Relaxed surfaces of Cu2ZnSiTe4 (I-42m)

Miller indices refer to the conventional cell with roughly a = 6.0 Å, c = 11.8 Å. A slab's termination, or an adsorbate's site, needn't be the most stable one. Unless it was free, the lattice is the bulk crystal's, which may come from another functional.

A (211) slab (8 Cu, 4 Si, 16 Te and 4 Zn atoms), relaxed in r2SCAN with the first 12 atoms held:
32
Lattice="7.299 0 0 -0.0467 11.1697 0 0 0 24.3161" pbc="T T F"
Te 4.923 5.559 10.329
Zn 2.402 6.38 10.664
Te 3.594 1.59 10.914
Cu 1.201 2.39 11.317
Te 2.394 8.854 11.676
Si 7.252 9.57 11.969
Te 1.145 4.727 12.347
Cu 6.051 5.58 12.621
Te 0.073 0.769 12.937
Zn 4.85 1.59 13.273
Te 5.996 7.97 13.523
Cu 3.603 8.77 13.925
Te 3.49 2.638 7.193
Te 2.702 10.957 7.525
Cu 1.684 4.109 8.015
Te 1.524 6.572 8.203
Zn 0.493 0.041 8.705
Te 7.242 2.567 9.038
Cu 6.622 7.033 9.223
Si 4.792 3.16 9.382
Te 6.039 9.489 9.707
Cu 3.521 10.414 9.897
Te 4.84 4.083 14.284
Si 2.355 4.748 14.601
Te 3.583 11.102 14.983
Cu 1.009 0.856 15.387
Zn 0.398 8.324 15.447
Te 2.631 7.067 15.66
Cu 6.283 2.865 15.973
Si 5.647 0.767 16.353
Te 1.403 3.244 16.38
Te 0.026 10.267 17.116

A (102) slab (10 Cu, 5 Si, 20 Te and 5 Zn atoms), relaxed in r2SCAN:
40
Lattice="5.9786 0 0 0 16.8698 0 0 0 22.8407" pbc="T T F"
Te 1.531 2.214 6.774
Te 1.397 10.53 7.029
Te 1.492 6.418 7.107
Te 1.627 14.749 7.168
Zn 0.399 0.17 7.73
Cu 0.445 4.223 7.752
Cu 0.351 12.674 7.799
Si 0.362 8.479 7.873
Cu 2.658 2.117 9.059
Cu 2.763 10.534 9.235
Te 4.273 0.069 9.346
Te 4.432 4.051 9.278
Te 4.319 12.596 9.262
Si 2.945 14.758 9.309
Zn 2.912 6.182 9.379
Te 4.382 8.502 9.391
Cu 5.871 0.027 11.339
Te 1.356 2.125 11.308
Si 5.828 4.197 11.42
Te 1.433 10.436 11.44
Zn 5.884 12.632 11.42
Te 1.433 14.828 11.401
Te 1.356 6.269 11.532
Cu 5.871 8.368 11.501
Te 4.382 16.762 13.45
Zn 2.912 2.212 13.462
Te 4.273 8.325 13.495
Si 2.945 10.506 13.532
Te 4.432 4.343 13.562
Te 4.319 12.669 13.578
Cu 2.763 14.73 13.606
Cu 2.658 6.277 13.782
Cu 0.351 12.59 15.042
Si 0.362 16.785 14.967
Cu 0.445 4.171 15.089
Zn 0.399 8.224 15.111
Te 1.492 1.976 15.734
Te 1.627 10.516 15.672
Te 1.397 14.734 15.811
Te 1.531 6.181 16.066

A (001) slab (6 Cu, 3 Si, 12 Te and 3 Zn atoms), relaxed in r2SCAN:
24
Lattice="5.9786 0 0 0 5.9786 0 0 0 32.1102" pbc="T T F"
Cu 0 2.989 8.312
Te 1.765 1.393 8.528
Te 4.214 4.586 8.528
Zn 0 0 10.047
Si 2.989 2.989 10.121
Te 4.461 1.554 11.651
Te 1.518 4.425 11.651
Cu 2.989 0 13.056
Cu 0 2.989 13.106
Te 1.452 1.44 14.514
Te 4.526 4.539 14.514
Si 0 0 16.055
Zn 2.989 2.989 16.055
Te 4.526 1.44 17.596
Te 1.452 4.539 17.596
Cu 0 2.989 19.005
Cu 2.989 0 19.054
Te 1.518 1.554 20.459
Te 4.461 4.425 20.459
Si 2.989 2.989 21.989
Zn 0 0 22.063
Te 4.214 1.393 23.582
Te 1.765 4.586 23.582
Cu 0 2.989 23.799

A (101) slab (12 Cu, 6 Si, 24 Te and 6 Zn atoms), relaxed in r2SCAN with the first 22 atoms held:
48
Lattice="7.299 0 0 -2.4019 10.9085 0 0 0 30.287" pbc="T T F"
Te 1.257 4.297 11.785
Te 3.705 9.751 11.785
Zn 4.85 1.099 12.472
Zn 0 6.553 12.472
Te 2.329 0.539 13.16
Te 4.778 5.993 13.16
Cu 1.201 2.738 13.808
Cu 3.65 8.192 13.808
Te 6.107 2.227 14.544
Te 1.257 7.682 14.544
Si 4.85 4.376 15.143
Si 0 9.83 15.143
Te 2.41 3.887 15.743
Te 4.858 9.341 15.743
Cu 6.051 0.56 16.479
Cu 1.201 6.014 16.479
Te 6.107 5.396 17.127
Te 1.257 10.851 17.127
Zn 2.402 2.198 17.815
Zn 4.85 7.653 17.815
Te -0.119 1.638 18.502
Te 2.329 7.092 18.502
Te -0.101 4.775 7.685
Te 2.395 9.933 7.732
Cu 4.105 1.048 9.006
Te 1.475 1.348 9.024
Te 3.568 6.437 9.027
Cu -1.247 6.577 8.986
Zn 6.565 0.088 9.229
Si 0.104 3.439 9.689
Si 2.399 8.48 9.84
Te -0.08 8.244 10.439
Te 4.984 2.816 10.475
Cu -1.242 10.519 10.97
Cu 3.632 4.966 11.091
Cu 6.126 3.88 19.224
Cu 1.313 9.332 19.218
Te 3.673 3.311 19.815
Te -1.185 8.83 19.835
Si 2.287 5.394 20.459
Si 0.006 0.144 20.551
Te 2.457 10.551 21.175
Te -0.035 4.901 21.266
Cu 5.653 6.851 21.296
Cu 3.011 1.527 21.4
Zn 3.713 8.401 21.651
Te 3.564 6.061 22.586
Te 1.028 0.82 22.664

A (323) slab (14 Cu, 7 Si, 28 Te and 7 Zn atoms), relaxed in r2SCAN with the first 22 atoms held:
56
Lattice="11.1698 0 0 -4.7391 12.4458 0 0 0 24.8114" pbc="T T F"
Te 4.753 6.897 10.423
Zn 1.631 10.618 10.572
Te 0.799 8.086 10.772
Cu -2.354 11.945 10.955
Te -3.164 9.525 11.062
Si 9.57 0.827 11.337
Te 4.104 10.828 11.562
Cu 5.585 2.154 11.72
Te -0.017 12.206 11.953
Zn 1.6 3.481 12.102
Te 0.768 0.949 12.302
Cu 8.785 4.809 12.485
Te 7.975 2.388 12.592
Si 4.8 6.136 12.867
Te 4.074 3.691 13.092
Cu 0.815 7.463 13.25
Te -0.047 5.069 13.483
Zn -3.17 8.79 13.632
Te 7.169 6.258 13.831
Cu 4.015 10.118 14.015
Te 3.205 7.697 14.122
Si 0.031 11.445 14.397
Te -2.102 8.783 7.378
Te 6.231 9.575 7.541
Si 3.249 2.731 7.839
Cu -0.663 10.753 7.812
Te 1.812 10.86 7.958
Zn -4.571 12.01 8.244
Te 2.63 0.26 8.487
Cu 7.032 0.774 8.479
Te 9.498 1.357 8.815
Te 5.559 2.668 9.176
Cu -0.745 3.66 9.158
Te 1.678 4.045 9.495
Zn 6.381 5.041 9.636
Si -1.613 8 9.796
Cu 2.361 6.367 9.935
Te 8.91 5.488 9.98
Cu 5.671 9.394 10.043
Te -0.695 8.963 14.647
Cu 0.859 0.333 14.841
Te 6.341 10.287 15.057
Zn 7.864 1.675 15.231
Te 2.35 11.531 15.431
Cu 3.996 2.957 15.58
Te 3.25 0.49 15.751
Si -0.078 4.156 15.889
Te 10.386 1.751 16.204
Zn 3.494 6.36 16.342
Cu 7.146 5.769 16.381
Cu -1.979 7.764 16.518
Te 6.33 3.289 16.575
Si 7.115 8.528 16.782
Te 2.219 4.244 17.031
Te -1.601 5.488 17.411
Te 5.427 7.085 17.92

A (112) slab (6 Cu, 3 Si, 12 Te and 3 Zn atoms), relaxed in r2SCAN with the first 8 atoms held:
24
Lattice="7.299 0 0 0 8.4551 0 0 0 22.0453" pbc="T T F"
Zn 2.402 0 10.576
Cu 6.051 2.114 10.576
Si 2.402 4.228 10.576
Cu 6.051 6.341 10.576
Te 7.26 4.228 11.35
Te 7.18 0 11.463
Te 3.658 2.183 11.469
Te 3.658 6.272 11.469
Si 4.872 0 6.641
Cu 1.233 2.045 7.657
Zn 4.945 4.228 7.743
Cu 1.233 6.41 7.657
Te 2.578 0 7.901
Te 6.092 1.956 7.981
Te 2.367 4.228 7.978
Te 6.092 6.499 7.981
Si 7.243 0 14.037
Cu 3.581 2.115 14.071
Zn 7.204 4.228 14.077
Cu 3.581 6.34 14.071
Te 4.831 0 14.876
Te 4.731 4.228 14.916
Te 1.154 2.024 15.007
Te 1.154 6.431 15.007

A (111) slab (12 Cu, 6 Si, 24 Te and 6 Zn atoms), relaxed in r2SCAN with the first 20 atoms held:
48
Lattice="8.4551 0 0 -4.2275 12.6288 0 0 0 25.731" pbc="T T F"
Te 2.044 0.037 10.634
Te 6.411 0.037 10.634
Cu -2.114 7.703 11.114
Cu 2.114 7.703 11.114
Te 4.228 9.077 11.528
Te 0 9.03 11.659
Zn 0 4.192 12.11
Si 4.228 4.192 12.11
Te 2.183 5.644 12.626
Te 6.272 5.644 12.626
Cu 2.114 0.681 13.105
Cu 6.341 0.681 13.105
Te 4.228 2.055 13.52
Te 0 2.008 13.651
Si 0 9.798 14.101
Zn 4.228 9.798 14.101
Te -2.044 11.251 14.617
Te 2.044 11.251 14.617
Cu 2.114 6.287 15.097
Cu 6.341 6.287 15.097
Te 0 10.871 7.404
Si 0 5.568 7.636
Te 4.228 10.712 7.632
Cu -2.027 9.483 7.763
Cu 2.027 9.483 7.763
Te -1.962 7.12 8.591
Te 1.962 7.12 8.591
Zn 4.228 5.932 8.705
Te 0 3.682 9.491
Cu 2.027 2.293 9.63
Cu 6.428 2.293 9.63
Te 4.228 3.48 9.626
Zn 0 11.169 9.96
Si 4.228 11.224 10.078
Te 0 7.67 15.499
Te 4.228 7.632 15.654
Si 0 2.839 16.091
Zn 4.228 2.753 16.167
Te 2.032 4.247 16.701
Te 6.423 4.247 16.701
Cu -2.081 12.086 17.059
Cu 2.081 12.086 17.059
Te 0 0.796 17.584
Zn 0 9.154 17.624
Te 4.228 0.703 17.806
Si 4.228 8.854 17.835
Te -2.22 10.02 18.731
Te 2.22 10.02 18.731

A (110) slab (6 Cu, 3 Si, 12 Te and 3 Zn atoms), relaxed in r2SCAN with the first 8 atoms held:
24
Lattice="7.299 0 0 -2.4019 6.8925 0 0 0 24.8985" pbc="T T F"
Cu 3.65 0 11.427
Te 6.042 0.893 11.358
Cu -1.201 3.446 11.427
Te 1.192 4.339 11.497
Zn 0 0 13.541
Te 2.521 0.887 13.541
Si 2.449 3.446 13.541
Te 4.889 4.22 13.541
Te 1.357 4.222 6.886
Te 6.151 0.816 7.202
Cu -0.77 3.27 7.744
Cu 1.556 6.544 7.744
Zn 2.329 3.531 9.152
Si 7.289 0.007 9.278
Te 2.421 0.826 9.341
Te 4.914 4.335 9.341
Te 1.183 4.346 15.577
Cu 3.666 0.052 15.691
Te 6.089 0.86 15.741
Cu 6.055 3.414 15.691
Zn 2.858 3.155 17.198
Si -2.37 6.87 17.807
Te 2.507 0.675 17.912
Te 5.085 4.303 17.912

A (321) slab (14 Cu, 7 Si, 28 Te and 7 Zn atoms), relaxed in r2SCAN with the first 23 atoms held:
56
Lattice="7.299 0 0 2.3552 17.7423 0 0 0 27.1331" pbc="T T F"
Cu 1.201 2.843 11.381
Te 7.325 12.526 11.58
Zn 4.804 13.388 11.792
Te 1.145 5.307 12.057
Cu 6.051 6.19 12.202
Te 4.796 15.984 12.428
Si 2.355 16.735 12.613
Te 5.996 8.687 12.743
Cu 3.603 9.537 13.023
Te 7.372 1.478 13.222
Zn 4.85 2.34 13.434
Te 3.547 12.001 13.699
Cu 8.453 12.884 13.844
Te 4.842 4.935 14.071
Si 2.402 5.687 14.255
Te 8.398 15.381 14.385
Cu 6.005 16.231 14.666
Te 2.474 8.172 14.865
Zn 7.252 9.034 15.076
Te 3.594 0.952 15.342
Cu 1.201 1.836 15.487
Te 7.244 11.629 15.713
Si 4.804 12.381 15.897
Te 3.284 3.412 7.35
Te 1.519 6.848 7.579
Cu 1.094 4.541 8.235
Cu 6.651 7.016 8.688
Te 6.189 9.622 8.715
Te 7.119 2.589 9.106
Si 4.761 3.478 9.34
Te 3.952 13.168 9.345
Cu 4.038 10.684 9.517
Te 4.846 5.931 10.034
Zn 2.31 6.767 10.07
Cu 9.084 13.821 10.341
Te 8.646 16.347 10.366
Te 2.383 9.301 10.827
Si 7.249 10.035 10.963
Te 3.58 2.022 11.137
Cu 6.455 17.311 11.074
Te 1.158 4.352 16.058
Zn 2.809 16.024 16.18
Cu 5.925 5.089 16.378
Te 5.036 14.83 16.687
Te 6.153 7.588 16.989
Si 5.251 1.653 17.051
Cu 3.639 8.556 17.182
Te 0.112 0.548 17.522
Te 3.442 11.203 17.749
Zn 2.935 5.079 17.821
Cu 8.126 10.875 17.927
Te 5.098 3.698 18.416
Zn 5.386 9.712 18.563
Te 2.703 7.208 19.189
Si 7.388 7.35 19.449
Te 7.357 9.94 20.114

A (111) slab (12 Cu, 6 Si, 24 Te and 6 Zn atoms), relaxed in r2SCAN with the first 19 atoms held:
48
Lattice="8.4551 0 0 -4.2275 12.6288 0 0 0 25.7605" pbc="T T F"
Te 0 9.03 10.663
Zn 0 4.192 11.114
Si 4.228 4.192 11.114
Te 2.183 5.644 11.63
Te 6.272 5.644 11.63
Cu 2.114 0.681 12.11
Cu 6.341 0.681 12.11
Te 4.228 2.055 12.524
Te 0 2.008 12.655
Si 0 9.798 13.105
Zn 4.228 9.798 13.105
Te -2.044 11.251 13.621
Te 2.044 11.251 13.621
Cu 2.114 6.287 14.101
Cu 6.341 6.287 14.101
Te 0 7.662 14.516
Te 4.228 7.615 14.647
Si 0 2.776 15.097
Zn 4.228 2.776 15.097
Si 0 5.81 6.992
Te -1.983 7.379 7.543
Te 1.983 7.379 7.543
Zn 4.228 6.119 7.849
Te 0 3.69 8.494
Te 4.228 3.594 8.616
Cu 2.068 2.341 8.662
Cu 6.387 2.341 8.662
Si 4.228 11.072 8.704
Te 1.968 0.042 9.594
Te 6.487 0.042 9.594
Zn 0 11.447 9.718
Cu -2.176 7.716 10.088
Cu 2.176 7.716 10.088
Te 4.228 9.175 10.526
Te 2.056 4.231 15.607
Te 6.4 4.231 15.607
Cu -2.108 11.989 16.102
Cu 2.108 11.989 16.102
Te 0 0.743 16.579
Te 4.228 0.68 16.603
Zn 0 8.47 17.149
Si 4.228 8.526 17.074
Cu 2.033 5.594 17.714
Cu 6.422 5.594 17.714
Te -2.204 9.941 17.659
Te 2.204 9.941 17.659
Te 4.228 6.501 18.594
Te 0 6.486 18.826

A (215) slab (12 Cu, 6 Si, 24 Te and 6 Zn atoms), relaxed in r2SCAN with the first 19 atoms held:
48
Lattice="11.1698 0 0 -3.1696 10.7106 0 0 0 24.7299" pbc="T T F"
Te 7.964 6.483 10.489
Si 1.57 2.165 10.685
Te -0.799 3.127 10.824
Cu 0.785 9.426 11.13
Te -1.553 10.42 11.407
Zn 3.17 5.976 11.574
Te 0.696 6.962 11.8
Cu 5.554 2.526 12.019
Te 3.164 3.394 12.267
Si 4.77 9.786 12.463
Te 5.571 0.038 12.601
Cu 7.154 6.336 12.908
Te 4.817 7.33 13.185
Zn 9.539 2.887 13.352
Te 7.065 3.873 13.578
Cu -2.415 10.147 13.797
Te 9.534 0.305 14.044
Si -0.031 6.697 14.241
Te 8.771 7.66 14.379
Te -2.404 9.204 7.219
Te -0.084 5.785 7.644
Si -0.301 8.202 7.799
Te 2.04 2.307 8.194
Cu 2.12 4.818 8.249
Si 6.564 5.365 8.525
Te 1.613 9.607 8.616
Zn 4.429 1.53 8.681
Te 4.079 6.086 9.078
Cu 3.796 8.521 9.063
Te 6.406 2.894 9.576
Zn 8.045 9.013 9.773
Cu 8.575 1.74 9.85
Te 5.558 9.99 10.008
Cu -0.806 5.641 10.158
Cu 2.488 2.997 14.712
Te 0.127 4.191 14.859
Zn 1.403 10.452 15.147
Te 2.173 0.659 15.534
Cu 3.963 7.068 15.639
Te 1.475 7.85 15.886
Si 6.178 3.486 15.982
Cu 4.942 10.47 16.039
Te 3.893 4.522 16.167
Zn 7.27 7.04 16.49
Cu 9.597 4.372 16.557
Te 6.153 1.093 16.844
Te 5.316 8.384 17.361
Te 7.544 4.739 17.754

A (101) slab (12 Cu, 6 Si, 24 Te and 6 Zn atoms), relaxed in r2SCAN:
48
Lattice="5.9786 0 0 0 13.3176 0 0 0 30.287" pbc="T T F"
Te 4.813 4.647 7.592
Te 1.71 11.309 7.841
Cu 3.198 3.388 8.891
Te 1.497 7.238 8.98
Cu 0.429 9.483 9.036
Te 4.066 0.877 9.147
Zn 0.302 12.973 9.105
Si 5.89 5.403 9.671
Si 3.056 11.935 9.909
Te 1.321 3.365 10.477
Te 4.424 9.86 10.486
Cu 5.886 1.266 11.01
Cu 2.834 7.897 11.028
Te 4.474 6.059 11.736
Te 1.448 12.655 11.823
Zn 2.941 4.021 12.461
Zn 5.91 10.548 12.562
Te 4.492 1.919 13.122
Te 1.514 8.531 13.156
Cu 2.934 0.032 13.834
Cu 5.92 6.603 13.76
Te 4.332 11.322 14.546
Te 1.412 4.668 14.565
Si 5.918 2.662 15.129
Si 2.929 9.263 15.158
Te 1.342 0.602 15.741
Te 4.401 7.256 15.722
Cu 2.93 5.322 16.527
Cu 5.924 11.892 16.453
Te 4.503 3.394 17.13
Te 1.502 10.006 17.165
Zn 2.92 1.376 17.725
Zn 5.93 7.903 17.826
Te 4.437 12.587 18.464
Te 1.484 5.866 18.551
Cu 5.824 4.027 19.259
Cu 2.897 10.659 19.277
Te 1.434 2.064 19.801
Te 4.31 8.559 19.81
Si 0.067 13.307 20.378
Si 2.9 6.522 20.616
Te 1.077 11.048 21.14
Zn 3.292 12.269 21.182
Cu 3.418 2.441 21.251
Te 4.486 4.686 21.307
Cu 0.209 8.536 21.396
Te 4.699 0.615 22.446
Te 1.824 7.278 22.695
